Relaxed point defects in TbPO4 (P21/c)

Each is one defect in a periodic cell, named by the atoms that it adds and removes. Nearby atoms may have rearranged, and its site needn't be the most stable one. Unless it was free, the lattice is the bulk crystal's, which may come from another functional.

One Tb vacancy (O64P16Tb15, net moment 1 μB), relaxed in r2SCAN:
95
Lattice="-4.6628 6.7959 6.4126 4.6628 6.7959 -6.4126 -7.9093 -20.3876 -6.3999" pbc="T T T"
O -4.351 -13.745 -10.112
O -1.318 -6.132 -9.78
O -5.39 -15.785 -8.995
O -5.376 -9.082 -8.808
O 0.924 -2.255 -8.848
P -4.716 -14.462 -8.664
O -3.587 -11.633 -8.712
P -4.552 -7.878 -8.304
O -1.5 -3.437 -8.099
O -5.713 -13.548 -7.979
Tb -5.682 -11.187 -7.739
P -2.611 -4.41 -7.68
O -3.641 -8.196 -7.113
O -1.874 -5.622 -7.039
O -3.575 -3.767 -6.673
O 2.626 2.72 -6.614
O -3.565 -10.885 -6.474
O -5.806 -9.578 -6.112
O -7.814 -8.129 -5.82
O -7.555 -14.604 -5.663
O -1.461 -1.203 -5.698
O 0.417 1.429 -5.652
O -5.898 -12.168 -5.624
O -5.743 -5.426 -5.645
P -6.81 -15.84 -5.098
P -6.908 -9.127 -5.128
P -0.569 -2.351 -5.134
Tb 2.517 4.344 -5.081
Tb -3.816 -9.155 -4.957
Tb -3.745 -2.369 -4.881
O -7.901 -16.838 -4.765
O -1.567 -3.461 -4.781
O -3.937 0.001 -4.841
O -7.873 -10.258 -4.703
O -3.892 -6.829 -4.688
Tb -8.046 -12.559 -4.555
Tb -1.775 -5.782 -4.578
Tb -1.724 1.056 -4.6
O 2.38 6.721 -4.6
P -4.976 -12.515 -4.458
P 1.33 1.051 -4.485
P -4.93 -5.699 -4.413
O -6.065 -8.616 -3.953
O -4.018 -4.5 -4.004
O 0.363 4.834 -3.989
O -5.886 -1.947 -3.908
O 0.298 0.623 -3.439
O 0.263 7.482 -3.344
O -5.75 -6.009 -3.168
O -8.202 -14.296 -2.985
O -1.951 -0.694 -3.046
O -3.713 -2.33 -2.452
O -8.235 -11.645 -2.373
O -1.949 -4.846 -2.441
O -1.91 2.01 -2.438
P -2.946 -1.089 -1.943
P -2.838 5.677 -1.875
Tb -5.875 -7.847 -1.787
Tb -6.182 -1.017 -1.757
Tb 0.138 5.729 -1.762
O -4.011 -0.015 -1.666
O -10.25 -13.586 -1.6
O -8.062 -7.79 -1.574
O -6.274 -3.37 -1.579
O 0.055 3.426 -1.553
O 0.027 10.153 -1.585
O -3.813 -6.811 -1.47
Tb -4.12 -4.468 -1.411
Tb -4.003 2.327 -1.394
Tb -10.387 -11.243 -1.298
P -1.023 9.076 -1.272
P -7.265 -4.486 -1.202
P -0.957 2.291 -1.25
O -0.07 1.11 -0.898
O -6.375 -5.633 -0.664
O -2.056 -1.351 -0.739
O -1.926 5.271 -0.725
O -0.249 7.873 -0.703
O -1.975 2.665 -0.159
O -10.447 -9.464 0.235
O -4.268 -2.735 0.163
O -4.232 4.031 0.184
O -6.067 -1.106 0.747
O -4.12 1.262 0.755
P -5.239 -2.306 1.273
Tb -2.14 4.369 1.45
O -6.283 -3.375 1.635
O -2.294 6.761 1.598
P -3.371 1.157 2.058
O -4.322 4.822 2.439
O -8.816 -4.53 2.514
O -2.506 9.037 2.477
O -2.62 2.346 2.584
O -6.525 -0.718 3.432
Tb -4.539 5.776 4.641
